Crystal record: Na4LiRuO4 (C2)

This crystal was built from Li5IrO4 (C2/m; itself a constructed crystal) by replacing Ir by Ru, then replacing 80% of the Li by Na in an ordered pattern.

The geometry is from HSE06 (VASP, 520 eV cutoff) under symmetry constraints. Values from r2SCAN (VASP) and the machine-learned potential SevenNet-0 follow a separate relaxation.

Computing times, on virtual CPUs of a shared Intel Xeon server
Method | k-points | One run
HSE06 (VASP) | 3×3×3 | 8.5 min on 16 CPUs
r2SCAN (VASP) | 6×6×6 | 3.6 min on 6 CPUs
SevenNet-0 | n/a | under 1 s on 1 CPU
One run is the wall time to compute the 10-atom cell from scratch, at fixed geometry with those k-points, plus any analysis of its bands, orbitals and charges, which differs between methods. Semilocal runs correct the energies, forces and stresses of HSE06 (VASP) for a coarse k-mesh, and a single run's time leaves them out.

The HSE06 k-mesh is coarse, which can put its gap about 0.05 eV off. Bulk Na4LiRuO4 was computed with parallel spins. At its relaxed geometry under PBEsol, one antiparallel start ends within 15 meV per magnetic atom, so the true order is left open.

The crystal is monoclinic (C2). Its primitive cell in fractional coordinates:
a, b, c = 5.664, 5.664, 5.363 Å; α, β, γ = 98.5°, 98.5°, 124.14°
Na 0.0008 0.9992 0
Na 0.2971 0.7029 0
Na 0.8141 0.1859 0.5
Na 0.1806 0.8194 0.5
Li 0.7083 0.2917 0
O 0.8209 0.5444 0.7552
O 0.1464 0.4239 0.2718
O 0.4556 0.1791 0.2448
O 0.5761 0.8536 0.7282
Ru 0.5001 0.4999 0.5

At 0 K, SevenNet-0 finds it unstable against strain. Its HSE06 energy of mixing from Li5RuO4 and Na5RuO4 in the C2/m structure is +37 meV/atom.

Property | HSE06 | r2SCAN | SevenNet-0
Band gap (eV) | 3.05 | 1.53 | n/a
Formation energy (eV/atom) | −1.388 | −1.517 | −1.256
Spin moment per atom (μB) | 0.30 | 0.30 | n/a
Volume per atom (Å³) | 13.51 | 13.33 | 13.91

In HSE06 the conduction edge is mainly Ru d. PBEsol in the program VASP disagrees on the band gap, giving 0.64 eV. PBEsol+DMFT in the program w2dynamics has no result, as its self-consistent loop didn't settle.